Relaxed crystal structures

AgIn31Sn8S32 (R3), relaxed in HSEsol:
{"group": "R3", "cell": {"a": 17.577, "c": 21.248}, "sites": [["Ag", "3a", 0, 0, 0.2557], ["In", "3a", 0, 0, 0.7749], ["Sn", "3a", 0, 0, 0.0601], ["Sn", "3a", 0, 0, 0.9101], ["S", "3a", 0, 0, 0.4227], ["S", "3a", 0, 0, 0.5773], ["In", "9b", 0.018, 0.5297, 0.2572], ["In", "9b", 0.9814, 0.4703, 0.7431], ["Sn", "9b", 0.101, 0.7008, 0.2998], ["Sn", "9b", 0.8948, 0.2993, 0.6997], ["S", "9b", 0.8867, 0.2692, 0.1905], ["S", "9b", 0.1151, 0.732, 0.8078], ["In", "9b", 0.5902, 0.7157, 0.4416], ["In", "9b", 0.4151, 0.2887, 0.5595], ["In", "9b", 0.098, 0.1464, 0.3752], ["In", "9b", 0.9072, 0.8526, 0.6237], ["In", "9b", 0.0357, 0.1716, 0.937], ["In", "9b", 0.9653, 0.8266, 0.0601], ["In", "9b", 0.2811, 0.9719, 0.243], ["In", "9b", 0.7159, 0.0282, 0.7569], ["S", "9b", 0.0805, 0.8212, 0.9949], ["S", "9b", 0.9213, 0.1786, 0.0029], ["S", "9b", 0.9742, 0.7785, 0.4545], ["S", "9b", 0.0246, 0.2207, 0.5494], ["S", "9b", 0.76, 0.8406, 0.1628], ["S", "9b", 0.2412, 0.162, 0.8369], ["S", "9b", 0.8577, 0.8932, 0.7236], ["S", "9b", 0.1553, 0.1104, 0.2806]]}

In32Sn7TeS32 (R3), relaxed in HSEsol:
{"group": "R3", "cell": {"a": 17.457, "c": 21.628}, "sites": [["In", "3a", 0, 0, 0.229], ["In", "3a", 0, 0, 0.7692], ["Te", "3a", 0, 0, 0.0734], ["Sn", "3a", 0, 0, 0.8963], ["S", "3a", 0, 0, 0.4253], ["S", "3a", 0, 0, 0.5776], ["In", "9b", 0.0164, 0.5289, 0.256], ["In", "9b", 0.9823, 0.47, 0.748], ["Sn", "9b", 0.0989, 0.6993, 0.3016], ["Sn", "9b", 0.8968, 0.2995, 0.702], ["S", "9b", 0.8851, 0.2687, 0.1922], ["S", "9b", 0.12, 0.7321, 0.8087], ["In", "9b", 0.5868, 0.7127, 0.4421], ["In", "9b", 0.4177, 0.2918, 0.563], ["In", "9b", 0.099, 0.1484, 0.3806], ["In", "9b", 0.9062, 0.8512, 0.623], ["In", "9b", 0.0359, 0.1658, 0.9344], ["In", "9b", 0.9641, 0.8247, 0.0578], ["In", "9b", 0.281, 0.9746, 0.2457], ["In", "9b", 0.7153, 0.025, 0.7583], ["S", "9b", 0.0832, 0.8259, 0.9982], ["S", "9b", 0.9238, 0.177, 0.0011], ["S", "9b", 0.9744, 0.7761, 0.4585], ["S", "9b", 0.024, 0.2227, 0.5498], ["S", "9b", 0.7621, 0.8423, 0.1673], ["S", "9b", 0.2391, 0.1613, 0.8365], ["S", "9b", 0.8546, 0.8922, 0.719], ["S", "9b", 0.1626, 0.114, 0.291]]}

In32Sn7SeS32 (R3), relaxed in HSEsol:
{"group": "R3", "cell": {"a": 17.387, "c": 21.651}, "sites": [["In", "3a", 0, 0, 0.229], ["In", "3a", 0, 0, 0.7761], ["Se", "3a", 0, 0, 0.0721], ["Sn", "3a", 0, 0, 0.9025], ["S", "3a", 0, 0, 0.4354], ["S", "3a", 0, 0, 0.586], ["In", "9b", 0.0142, 0.529, 0.2647], ["In", "9b", 0.9838, 0.4693, 0.7564], ["Sn", "9b", 0.0983, 0.7001, 0.3098], ["Sn", "9b", 0.8965, 0.2987, 0.7099], ["S", "9b", 0.8842, 0.2683, 0.1996], ["S", "9b", 0.124, 0.7318, 0.8164], ["In", "9b", 0.5866, 0.7138, 0.4503], ["In", "9b", 0.4197, 0.2919, 0.5712], ["In", "9b", 0.0984, 0.1473, 0.3885], ["In", "9b", 0.9053, 0.8505, 0.6309], ["In", "9b", 0.0362, 0.1653, 0.9415], ["In", "9b", 0.9658, 0.8327, 0.0672], ["In", "9b", 0.2818, 0.9757, 0.2539], ["In", "9b", 0.7126, 0.022, 0.7662], ["S", "9b", 0.0823, 0.8277, 1.0076], ["S", "9b", 0.9245, 0.1751, 0.0097], ["S", "9b", 0.9732, 0.7752, 0.4658], ["S", "9b", 0.0257, 0.2242, 0.5581], ["S", "9b", 0.7634, 0.8416, 0.1755], ["S", "9b", 0.2381, 0.1627, 0.8442], ["S", "9b", 0.8538, 0.8922, 0.7267], ["S", "9b", 0.1567, 0.1093, 0.2974]]}

In32Sn7TeS32 (P1), relaxed in HSEsol:
{"group": "P1", "cell": {"a": 12.52, "b": 12.328, "c": 12.339, "alpha": 90.18, "beta": 89.95, "gamma": 90.35}, "sites": [["In", "1a", 0.028, 0.9324, 0.2299], ["In", "1a", 0.2395, 0.2339, 0.2348], ["In", "1a", 0.766, 0.7742, 0.7669], ["In", "1a", 0.2665, 0.7711, 0.7219], ["In", "1a", 0.7125, 0.2381, 0.2668], ["In", "1a", 0.7242, 0.2818, 0.7623], ["In", "1a", 0.2707, 0.7312, 0.2223], ["In", "1a", 0.772, 0.7396, 0.2625], ["In", "1a", 0.2218, 0.2759, 0.728], ["In", "1a", 0.0207, 0.5675, 0.7258], ["In", "1a", 0.9618, 0.4319, 0.2587], ["In", "1a", 0.4692, 0.4402, 0.2277], ["In", "1a", 0.5219, 0.5718, 0.7641], ["In", "1a", 0.5272, 0.938, 0.267], ["In", "1a", 0.4708, 0.0718, 0.7259], ["In", "1a", 0.9607, 0.079, 0.7684], ["In", "1a", 0.7258, 0.032, 0.5653], ["In", "1a", 0.2719, 0.9709, 0.4297], ["In", "1a", 0.2201, 0.4732, 0.4275], ["In", "1a", 0.765, 0.5333, 0.5579], ["In", "1a", 0.2641, 0.531, 0.9288], ["In", "1a", 0.7257, 0.4772, 0.065], ["In", "1a", 0.7633, 1.0002, 0.06], ["In", "1a", 0.2397, 0.0241, 0.9265], ["In", "1a", 0.5664, 0.7337, 0.0234], ["In", "1a", 0.4334, 0.2759, 0.9682], ["In", "1a", 0.4288, 0.234, 0.473], ["In", "1a", 0.5653, 0.7729, 0.5225], ["In", "1a", 0.922, 0.2719, 0.5205], ["In", "1a", 0.0627, 0.7318, 0.4669], ["In", "1a", 0.0557, 0.7754, 0.9627], ["In", "1a", 0.8941, 0.2144, 0.023], ["Te", "1a", 0.1148, 0.1011, 0.1004], ["Sn", "1a", 0.8882, 0.9091, 0.8965], ["Sn", "1a", 0.3991, 0.9008, 0.5981], ["Sn", "1a", 0.5951, 0.1055, 0.401], ["Sn", "1a", 0.597, 0.4077, 0.8952], ["Sn", "1a", 0.398, 0.6034, 0.0928], ["Sn", "1a", 0.8958, 0.6042, 0.3897], ["Sn", "1a", 0.0911, 0.3989, 0.5952], ["S", "1a", 0.4126, 0.427, 0.4199], ["S", "1a", 0.5724, 0.5785, 0.5695], ["S", "1a", 0.0714, 0.5791, 0.92], ["S", "1a", 0.9129, 0.4207, 0.0669], ["S", "1a", 0.9184, 0.0777, 0.5709], ["S", "1a", 0.0774, 0.9291, 0.4215], ["S", "1a", 0.5755, 0.9261, 0.0742], ["S", "1a", 0.4263, 0.0791, 0.9225], ["S", "1a", 0.0757, 0.75, 0.166], ["S", "1a", 0.9162, 0.2703, 0.812], ["S", "1a", 0.4166, 0.2605, 0.6743], ["S", "1a", 0.5784, 0.7492, 0.3205], ["S", "1a", 0.5711, 0.7613, 0.8205], ["S", "1a", 0.4252, 0.2474, 0.1716], ["S", "1a", 0.9098, 0.2445, 0.317], ["S", "1a", 0.0723, 0.7575, 0.6695], ["S", "1a", 0.164, 0.0803, 0.7504], ["S", "1a", 0.8305, 0.9385, 0.2452], ["S", "1a", 0.6674, 0.4375, 0.2568], ["S", "1a", 0.3213, 0.5758, 0.7386], ["S", "1a", 0.821, 0.5779, 0.7488], ["S", "1a", 0.1644, 0.4205, 0.2374], ["S", "1a", 0.3277, 0.9263, 0.2412], ["S", "1a", 0.6692, 0.083, 0.7537], ["S", "1a", 0.6818, 0.1878, 0.0741], ["S", "1a", 0.2478, 0.8246, 0.9209], ["S", "1a", 0.2492, 0.6757, 0.4181], ["S", "1a", 0.7352, 0.3308, 0.5638], ["S", "1a", 0.7514, 0.8297, 0.5703], ["S", "1a", 0.2408, 0.1737, 0.4259], ["S", "1a", 0.2428, 0.3276, 0.9247], ["S", "1a", 0.7537, 0.6802, 0.0677]]}

In32Sn8GeS31 (R3), relaxed in HSEsol:
{"group": "R3", "cell": {"a": 17.626, "c": 20.943}, "sites": [["In", "3a", 0, 0, 0.2285], ["In", "3a", 0, 0, 0.7595], ["Sn", "3a", 0, 0, 0.0959], ["Sn", "3a", 0, 0, 0.8912], ["Ge", "3a", 0, 0, 0.4378], ["S", "3a", 0, 0, 0.5503], ["In", "9b", 0.011, 0.5253, 0.2472], ["In", "9b", 0.987, 0.4729, 0.7342], ["Sn", "9b", 0.0965, 0.6961, 0.29], ["Sn", "9b", 0.9014, 0.3006, 0.6921], ["S", "9b", 0.8811, 0.2682, 0.1814], ["S", "9b", 0.1216, 0.7341, 0.8043], ["In", "9b", 0.5814, 0.7092, 0.4285], ["In", "9b", 0.4182, 0.2879, 0.5545], ["In", "9b", 0.0931, 0.1533, 0.3866], ["In", "9b", 0.9051, 0.8466, 0.6044], ["In", "9b", 0.0358, 0.1653, 0.9282], ["In", "9b", 0.9642, 0.835, 0.0569], ["In", "9b", 0.2855, 0.9771, 0.2329], ["In", "9b", 0.7146, 0.0184, 0.7504], ["S", "9b", 0.075, 0.8229, 0.9887], ["S", "9b", 0.9237, 0.1766, -0.0049], ["S", "9b", 0.9715, 0.7666, 0.4485], ["S", "9b", 0.0281, 0.226, 0.5348], ["S", "9b", 0.7635, 0.8407, 0.1565], ["S", "9b", 0.2346, 0.1569, 0.8256], ["S", "9b", 0.8598, 0.8967, 0.7022], ["S", "9b", 0.1395, 0.1083, 0.2837]]}

PbIn32Sn8S31 (R3), relaxed in HSEsol:
{"group": "R3", "cell": {"a": 17.711, "c": 21.124}, "sites": [["In", "3a", 0, 0, 0.2285], ["In", "3a", 0, 0, 0.7613], ["Sn", "3a", 0, 0, 0.0967], ["Sn", "3a", 0, 0, 0.8919], ["Pb", "3a", 0, 0, 0.4343], ["S", "3a", 0, 0, 0.5606], ["In", "9b", 0.0118, 0.5268, 0.247], ["In", "9b", 0.9864, 0.4722, 0.7338], ["Sn", "9b", 0.0977, 0.6967, 0.2902], ["Sn", "9b", 0.9065, 0.3007, 0.6915], ["S", "9b", 0.8816, 0.2691, 0.1834], ["S", "9b", 0.1224, 0.7342, 0.804], ["In", "9b", 0.5807, 0.7082, 0.4305], ["In", "9b", 0.4159, 0.2868, 0.553], ["In", "9b", 0.0996, 0.1645, 0.3825], ["In", "9b", 0.9045, 0.8474, 0.6085], ["In", "9b", 0.0341, 0.1642, 0.929], ["In", "9b", 0.9652, 0.8359, 0.0573], ["In", "9b", 0.2875, 0.9756, 0.233], ["In", "9b", 0.7143, 0.0158, 0.7495], ["S", "9b", 0.0766, 0.826, 0.9897], ["S", "9b", 0.921, 0.1735, -0.0055], ["S", "9b", 0.9716, 0.7641, 0.4457], ["S", "9b", 0.0289, 0.2242, 0.5369], ["S", "9b", 0.7596, 0.8381, 0.1572], ["S", "9b", 0.2371, 0.1584, 0.8252], ["S", "9b", 0.8596, 0.8967, 0.7057], ["S", "9b", 0.1392, 0.1112, 0.2818]]}

PbIn32Sn8S31 (P1), relaxed in HSEsol:
{"group": "P1", "cell": {"a": 12.392, "b": 12.467, "c": 12.288, "alpha": 91.2, "beta": 89.94, "gamma": 90.03}, "sites": [["In", "1a", 0.2285, 0.2285, 0.2285], ["In", "1a", 0.0338, 0.9106, 0.1948], ["In", "1a", 0.769, 0.7768, 0.7648], ["In", "1a", 0.2743, 0.7763, 0.7273], ["In", "1a", 0.7274, 0.2306, 0.269], ["In", "1a", 0.7273, 0.2758, 0.7682], ["In", "1a", 0.2616, 0.7206, 0.2289], ["In", "1a", 0.7743, 0.7348, 0.2697], ["In", "1a", 0.2303, 0.2769, 0.7278], ["In", "1a", 0.0279, 0.575, 0.7389], ["In", "1a", 0.9693, 0.4269, 0.2721], ["In", "1a", 0.4757, 0.4327, 0.2302], ["In", "1a", 0.5272, 0.5705, 0.7664], ["In", "1a", 0.5258, 0.9313, 0.2648], ["In", "1a", 0.4732, 0.0722, 0.7237], ["In", "1a", 0.9736, 0.0775, 0.7596], ["In", "1a", 0.7336, 0.0298, 0.5593], ["In", "1a", 0.2647, 0.9698, 0.4244], ["In", "1a", 0.2325, 0.4751, 0.4372], ["In", "1a", 0.7711, 0.531, 0.5686], ["In", "1a", 0.2797, 0.5366, 0.9374], ["In", "1a", 0.7322, 0.475, 0.0667], ["In", "1a", 0.7675, 0.9769, 0.0638], ["In", "1a", 0.2338, 0.0415, 0.9275], ["In", "1a", 0.5736, 0.7291, 0.0251], ["In", "1a", 0.4316, 0.2788, 0.9702], ["In", "1a", 0.4313, 0.2277, 0.469], ["In", "1a", 0.5658, 0.7732, 0.5234], ["In", "1a", 0.9338, 0.2739, 0.5266], ["In", "1a", 0.0754, 0.7261, 0.4722], ["In", "1a", 0.0672, 0.8069, 0.9629], ["In", "1a", 0.9324, 0.2295, 0.023], ["Sn", "1a", 0.0987, 0.1014, 0.0969], ["Sn", "1a", 0.8924, 0.9169, 0.8862], ["Sn", "1a", 0.3968, 0.9036, 0.5938], ["Sn", "1a", 0.6001, 0.0998, 0.3945], ["Sn", "1a", 0.599, 0.4063, 0.898], ["Sn", "1a", 0.4111, 0.6038, 0.1073], ["Sn", "1a", 0.9003, 0.602, 0.3994], ["Sn", "1a", 0.1001, 0.4052, 0.6044], ["Pb", "1a", 0.0414, 0.6635, 0.1641], ["S", "1a", 0.4241, 0.4202, 0.4248], ["S", "1a", 0.5782, 0.5808, 0.5718], ["S", "1a", 0.0864, 0.604, 0.9389], ["S", "1a", 0.926, 0.423, 0.0741], ["S", "1a", 0.9282, 0.079, 0.5639], ["S", "1a", 0.0749, 0.9101, 0.3983], ["S", "1a", 0.5757, 0.9238, 0.0698], ["S", "1a", 0.4277, 0.0858, 0.9197], ["S", "1a", 0.9243, 0.2637, 0.821], ["S", "1a", 0.4256, 0.2602, 0.6721], ["S", "1a", 0.5784, 0.7453, 0.3203], ["S", "1a", 0.5749, 0.7591, 0.8225], ["S", "1a", 0.4244, 0.2456, 0.1718], ["S", "1a", 0.9242, 0.2413, 0.3235], ["S", "1a", 0.0767, 0.7598, 0.6755], ["S", "1a", 0.1754, 0.0824, 0.7368], ["S", "1a", 0.8328, 0.9268, 0.2482], ["S", "1a", 0.6778, 0.4262, 0.2569], ["S", "1a", 0.3248, 0.5809, 0.7438], ["S", "1a", 0.8264, 0.5825, 0.7598], ["S", "1a", 0.1725, 0.4224, 0.2477], ["S", "1a", 0.3266, 0.9173, 0.2382], ["S", "1a", 0.6755, 0.0805, 0.7492], ["S", "1a", 0.7424, 0.1775, 0.0706], ["S", "1a", 0.2604, 0.8403, 0.9232], ["S", "1a", 0.2665, 0.673, 0.4335], ["S", "1a", 0.7447, 0.3307, 0.5716], ["S", "1a", 0.756, 0.8287, 0.5681], ["S", "1a", 0.2417, 0.1714, 0.4239], ["S", "1a", 0.2427, 0.3363, 0.9248], ["S", "1a", 0.7625, 0.6752, 0.0717]]}

In32Sn8GeS31 (P1), relaxed in HSEsol:
{"group": "P1", "cell": {"a": 12.387, "b": 12.458, "c": 12.202, "alpha": 91.2, "beta": 89.84, "gamma": 90.09}, "sites": [["In", "1a", 0.2285, 0.2285, 0.2285], ["In", "1a", 0.0341, 0.9066, 0.1952], ["In", "1a", 0.7701, 0.7767, 0.7653], ["In", "1a", 0.2771, 0.7766, 0.7272], ["In", "1a", 0.7301, 0.2333, 0.2699], ["In", "1a", 0.7285, 0.2752, 0.7683], ["In", "1a", 0.2584, 0.7193, 0.2215], ["In", "1a", 0.7778, 0.7347, 0.2671], ["In", "1a", 0.2319, 0.2766, 0.7279], ["In", "1a", 0.0284, 0.5756, 0.7455], ["In", "1a", 0.975, 0.4356, 0.265], ["In", "1a", 0.4766, 0.4336, 0.2326], ["In", "1a", 0.5273, 0.5699, 0.7653], ["In", "1a", 0.5257, 0.9315, 0.2634], ["In", "1a", 0.475, 0.0716, 0.7244], ["In", "1a", 0.9756, 0.077, 0.7573], ["In", "1a", 0.735, 0.03, 0.5585], ["In", "1a", 0.2662, 0.9696, 0.4228], ["In", "1a", 0.2324, 0.4764, 0.437], ["In", "1a", 0.774, 0.5307, 0.5673], ["In", "1a", 0.2807, 0.5363, 0.94], ["In", "1a", 0.7335, 0.4759, 0.0658], ["In", "1a", 0.769, 0.9789, 0.0638], ["In", "1a", 0.2349, 0.0416, 0.9276], ["In", "1a", 0.576, 0.73, 0.0248], ["In", "1a", 0.4321, 0.2795, 0.9711], ["In", "1a", 0.4323, 0.2281, 0.4691], ["In", "1a", 0.5688, 0.7733, 0.5221], ["In", "1a", 0.9349, 0.2761, 0.525], ["In", "1a", 0.0745, 0.7265, 0.4733], ["In", "1a", 0.0701, 0.8081, 0.9628], ["In", "1a", 0.9335, 0.2294, 0.0232], ["Sn", "1a", 0.0984, 0.0993, 0.0978], ["Sn", "1a", 0.8945, 0.9172, 0.8863], ["Sn", "1a", 0.3995, 0.9036, 0.5922], ["Sn", "1a", 0.6011, 0.1005, 0.3935], ["Sn", "1a", 0.5995, 0.4064, 0.8977], ["Sn", "1a", 0.4142, 0.604, 0.1078], ["Sn", "1a", 0.9024, 0.6033, 0.3973], ["Sn", "1a", 0.1009, 0.4064, 0.6068], ["Ge", "1a", 0.0525, 0.677, 0.1579], ["S", "1a", 0.4243, 0.4214, 0.4281], ["S", "1a", 0.5807, 0.5809, 0.5702], ["S", "1a", 0.0869, 0.6063, 0.955], ["S", "1a", 0.9272, 0.4242, 0.0681], ["S", "1a", 0.9296, 0.0803, 0.5607], ["S", "1a", 0.0759, 0.9103, 0.3988], ["S", "1a", 0.5774, 0.925, 0.0676], ["S", "1a", 0.4286, 0.0861, 0.9214], ["S", "1a", 0.9259, 0.2629, 0.8195], ["S", "1a", 0.4275, 0.2601, 0.6737], ["S", "1a", 0.5808, 0.7459, 0.3179], ["S", "1a", 0.5753, 0.759, 0.821], ["S", "1a", 0.4253, 0.2462, 0.1737], ["S", "1a", 0.9272, 0.2487, 0.3204], ["S", "1a", 0.0785, 0.7594, 0.6789], ["S", "1a", 0.1775, 0.0818, 0.7353], ["S", "1a", 0.8348, 0.9273, 0.2485], ["S", "1a", 0.6787, 0.4284, 0.2576], ["S", "1a", 0.3241, 0.5805, 0.7443], ["S", "1a", 0.827, 0.5822, 0.7617], ["S", "1a", 0.1772, 0.4239, 0.2449], ["S", "1a", 0.3262, 0.9166, 0.2347], ["S", "1a", 0.6773, 0.0796, 0.7503], ["S", "1a", 0.7428, 0.179, 0.0699], ["S", "1a", 0.2636, 0.8405, 0.9242], ["S", "1a", 0.2642, 0.6743, 0.4274], ["S", "1a", 0.7452, 0.3305, 0.5705], ["S", "1a", 0.7588, 0.829, 0.5673], ["S", "1a", 0.2426, 0.1714, 0.4252], ["S", "1a", 0.2425, 0.3363, 0.9265], ["S", "1a", 0.7653, 0.6759, 0.0683]]}

PdIn32Sn8S31 (R3), relaxed in HSEsol:
{"group": "R3", "cell": {"a": 17.437, "c": 21.288}, "sites": [["In", "3a", 0, 0, 0.2265], ["In", "3a", 0, 0, 0.7698], ["Sn", "3a", 0, 0, 0.0974], ["Sn", "3a", 0, 0, 0.8993], ["Pd", "3a", 0, 0, 0.459], ["S", "3a", 0, 0, 0.5715], ["In", "9b", 0.0137, 0.5273, 0.2566], ["In", "9b", 0.9858, 0.4713, 0.7426], ["Sn", "9b", 0.0977, 0.6994, 0.2995], ["Sn", "9b", 0.8941, 0.2994, 0.6996], ["S", "9b", 0.8833, 0.2674, 0.1896], ["S", "9b", 0.115, 0.7311, 0.8076], ["In", "9b", 0.5876, 0.7132, 0.4397], ["In", "9b", 0.4165, 0.2885, 0.5589], ["In", "9b", 0.0835, 0.1319, 0.3823], ["In", "9b", 0.9044, 0.8479, 0.6188], ["In", "9b", 0.0369, 0.1675, 0.9354], ["In", "9b", 0.9637, 0.8325, 0.0623], ["In", "9b", 0.2827, 0.9753, 0.2427], ["In", "9b", 0.7149, 0.0293, 0.7568], ["S", "9b", 0.077, 0.8214, 0.9961], ["S", "9b", 0.9243, 0.1789, 1.0022], ["S", "9b", 0.972, 0.7802, 0.4534], ["S", "9b", 0.0263, 0.2238, 0.5458], ["S", "9b", 0.7633, 0.8403, 0.1633], ["S", "9b", 0.2386, 0.1607, 0.8348], ["S", "9b", 0.8563, 0.893, 0.7161], ["S", "9b", 0.1429, 0.104, 0.2817]]}

BiIn31Sn8S32 (R3), relaxed in HSEsol:
{"group": "R3", "cell": {"a": 17.565, "c": 21.399}, "sites": [["Bi", "3a", 0, 0, 0.2446], ["In", "3a", 0, 0, 0.7737], ["Sn", "3a", 0, 0, 0.1041], ["Sn", "3a", 0, 0, 0.9027], ["S", "3a", 0, 0, 0.4162], ["S", "3a", 0, 0, 0.5748], ["In", "9b", 0.0141, 0.5266, 0.2594], ["In", "9b", 0.9853, 0.4718, 0.7442], ["Sn", "9b", 0.1021, 0.6977, 0.3016], ["Sn", "9b", 0.8994, 0.2999, 0.702], ["S", "9b", 0.8848, 0.2686, 0.1938], ["S", "9b", 0.115, 0.7325, 0.8085], ["In", "9b", 0.586, 0.7118, 0.4432], ["In", "9b", 0.4063, 0.2872, 0.5581], ["In", "9b", 0.1003, 0.1527, 0.3793], ["In", "9b", 0.9064, 0.8535, 0.6228], ["In", "9b", 0.0359, 0.1668, 0.9383], ["In", "9b", 0.9649, 0.8344, 0.0655], ["In", "9b", 0.2835, 0.9731, 0.2451], ["In", "9b", 0.7169, 0.0269, 0.7577], ["S", "9b", 0.0775, 0.8237, 0.9994], ["S", "9b", 0.9233, 0.1764, 0.0046], ["S", "9b", 0.973, 0.7761, 0.4553], ["S", "9b", 0.0262, 0.2225, 0.55], ["S", "9b", 0.7594, 0.8404, 0.167], ["S", "9b", 0.2406, 0.1609, 0.8372], ["S", "9b", 0.8567, 0.8934, 0.721], ["S", "9b", 0.1638, 0.1207, 0.2845]]}

In31Sn8SbS32 (R3), relaxed in HSEsol:
{"group": "R3", "cell": {"a": 17.571, "c": 21.365}, "sites": [["Sb", "3a", 0, 0, 0.2469], ["In", "3a", 0, 0, 0.7737], ["Sn", "3a", 0, 0, 0.1084], ["Sn", "3a", 0, 0, 0.9028], ["S", "3a", 0, 0, 0.4165], ["S", "3a", 0, 0, 0.5747], ["In", "9b", 0.0137, 0.5265, 0.26], ["In", "9b", 0.9851, 0.4715, 0.7438], ["Sn", "9b", 0.1024, 0.6979, 0.3016], ["Sn", "9b", 0.8991, 0.2997, 0.7019], ["S", "9b", 0.8847, 0.2687, 0.1939], ["S", "9b", 0.1142, 0.7325, 0.8089], ["In", "9b", 0.5862, 0.7119, 0.4433], ["In", "9b", 0.406, 0.2866, 0.5579], ["In", "9b", 0.0998, 0.1521, 0.3784], ["In", "9b", 0.9063, 0.8535, 0.6227], ["In", "9b", 0.0358, 0.1665, 0.9385], ["In", "9b", 0.9648, 0.8347, 0.0671], ["In", "9b", 0.2837, 0.973, 0.2451], ["In", "9b", 0.7171, 0.0275, 0.7576], ["S", "9b", 0.0768, 0.8242, 1], ["S", "9b", 0.9234, 0.1759, 0.0053], ["S", "9b", 0.9729, 0.7765, 0.4546], ["S", "9b", 0.0268, 0.2228, 0.5501], ["S", "9b", 0.7589, 0.8398, 0.1666], ["S", "9b", 0.2407, 0.1609, 0.8374], ["S", "9b", 0.8567, 0.8934, 0.7211], ["S", "9b", 0.1618, 0.1196, 0.2827]]}

PbIn32Sn8S31 (R3), relaxed in r2SCAN:
{"group": "R3", "cell": {"a": 17.929, "c": 21.405}, "sites": [["In", "3a", 0, 0, 0.2285], ["In", "3a", 0, 0, 0.7617], ["Sn", "3a", 0, 0, 0.0972], ["Sn", "3a", 0, 0, 0.8919], ["Pb", "3a", 0, 0, 0.4346], ["S", "3a", 0, 0, 0.5612], ["In", "9b", 0.0119, 0.5272, 0.2473], ["In", "9b", 0.9868, 0.472, 0.7342], ["Sn", "9b", 0.0974, 0.6966, 0.2905], ["Sn", "9b", 0.9063, 0.3008, 0.6919], ["S", "9b", 0.882, 0.2698, 0.184], ["S", "9b", 0.1221, 0.7336, 0.804], ["In", "9b", 0.5812, 0.7082, 0.4309], ["In", "9b", 0.4159, 0.2869, 0.5532], ["In", "9b", 0.0994, 0.1641, 0.3823], ["In", "9b", 0.9048, 0.8473, 0.6091], ["In", "9b", 0.0338, 0.1639, 0.929], ["In", "9b", 0.9653, 0.8361, 0.0577], ["In", "9b", 0.2877, 0.9758, 0.2337], ["In", "9b", 0.714, 0.0159, 0.7496], ["S", "9b", 0.0771, 0.8271, 0.9902], ["S", "9b", 0.9205, 0.1725, 0.9945], ["S", "9b", 0.9714, 0.7642, 0.4452], ["S", "9b", 0.0287, 0.2241, 0.5382], ["S", "9b", 0.759, 0.8377, 0.158], ["S", "9b", 0.2381, 0.1589, 0.8251], ["S", "9b", 0.8599, 0.896, 0.7064], ["S", "9b", 0.139, 0.1112, 0.2815]]}

CdIn32Sn8S31 (P1), relaxed in r2SCAN:
{"group": "P1", "cell": {"a": 12.49, "b": 12.466, "c": 12.661, "alpha": 90.51, "beta": 90.88, "gamma": 89.19}, "sites": [["In", "1a", 0.2285, 0.2285, 0.2285], ["In", "1a", 0.0278, 0.9317, 0.2336], ["In", "1a", 0.7619, 0.7803, 0.7722], ["In", "1a", 0.264, 0.7743, 0.7306], ["In", "1a", 0.7224, 0.2318, 0.2738], ["In", "1a", 0.7204, 0.276, 0.7723], ["In", "1a", 0.2736, 0.7198, 0.2307], ["In", "1a", 0.7685, 0.7341, 0.2724], ["In", "1a", 0.2151, 0.274, 0.7398], ["In", "1a", 0.0172, 0.5734, 0.7316], ["In", "1a", 0.9696, 0.4274, 0.2752], ["In", "1a", 0.4786, 0.4495, 0.2314], ["In", "1a", 0.5185, 0.5708, 0.7792], ["In", "1a", 0.5211, 0.9468, 0.2761], ["In", "1a", 0.4632, 0.0732, 0.7346], ["In", "1a", 0.9625, 0.0684, 0.7726], ["In", "1a", 0.7155, 0.0378, 0.5655], ["In", "1a", 0.2652, 0.9724, 0.435], ["In", "1a", 0.2298, 0.4469, 0.4513], ["In", "1a", 0.7692, 0.5299, 0.5642], ["In", "1a", 0.2625, 0.5336, 0.9288], ["In", "1a", 0.7361, 0.4773, 0.0646], ["In", "1a", 0.765, 0.9758, 0.071], ["In", "1a", 0.225, 0.03, 0.9359], ["In", "1a", 0.56, 0.7405, 0.0274], ["In", "1a", 0.4283, 0.2753, 0.9801], ["In", "1a", 0.4036, 0.2671, 0.482], ["In", "1a", 0.5595, 0.7826, 0.5281], ["In", "1a", 0.9236, 0.2664, 0.5308], ["In", "1a", 0.0727, 0.7207, 0.4725], ["In", "1a", 0.0625, 0.774, 0.9764], ["In", "1a", 0.9286, 0.2298, 0.031], ["Sn", "1a", 0.0974, 0.0982, 0.1039], ["Sn", "1a", 0.8926, 0.9042, 0.9036], ["Sn", "1a", 0.3895, 0.9049, 0.6067], ["Sn", "1a", 0.5788, 0.126, 0.4054], ["Sn", "1a", 0.5958, 0.4023, 0.9058], ["Sn", "1a", 0.4004, 0.602, 0.0893], ["Sn", "1a", 0.8977, 0.6005, 0.3983], ["Sn", "1a", 0.084, 0.3995, 0.6091], ["Cd", "1a", 0.4586, 0.4993, 0.4361], ["S", "1a", 0.5694, 0.5836, 0.5816], ["S", "1a", 0.0749, 0.7421, 0.1748], ["S", "1a", 0.0675, 0.5808, 0.9223], ["S", "1a", 0.9307, 0.4243, 0.0804], ["S", "1a", 0.913, 0.0738, 0.5798], ["S", "1a", 0.0739, 0.9159, 0.4258], ["S", "1a", 0.5711, 0.9323, 0.0843], ["S", "1a", 0.4178, 0.0809, 0.9266], ["S", "1a", 0.9161, 0.2581, 0.8314], ["S", "1a", 0.4109, 0.2622, 0.6848], ["S", "1a", 0.5734, 0.755, 0.3301], ["S", "1a", 0.5667, 0.7627, 0.8261], ["S", "1a", 0.4242, 0.2557, 0.1799], ["S", "1a", 0.9197, 0.2401, 0.3316], ["S", "1a", 0.0693, 0.758, 0.6707], ["S", "1a", 0.1646, 0.0768, 0.7498], ["S", "1a", 0.825, 0.9291, 0.2573], ["S", "1a", 0.6839, 0.4305, 0.2488], ["S", "1a", 0.3185, 0.5762, 0.7407], ["S", "1a", 0.8148, 0.5822, 0.753], ["S", "1a", 0.1734, 0.4226, 0.2589], ["S", "1a", 0.3204, 0.9196, 0.2505], ["S", "1a", 0.6658, 0.0803, 0.7559], ["S", "1a", 0.7396, 0.178, 0.0795], ["S", "1a", 0.2503, 0.8274, 0.9246], ["S", "1a", 0.2636, 0.6561, 0.4262], ["S", "1a", 0.7344, 0.3303, 0.5776], ["S", "1a", 0.7473, 0.8332, 0.5782], ["S", "1a", 0.2315, 0.1717, 0.4222], ["S", "1a", 0.2374, 0.3314, 0.9323], ["S", "1a", 0.7505, 0.6807, 0.0775]]}
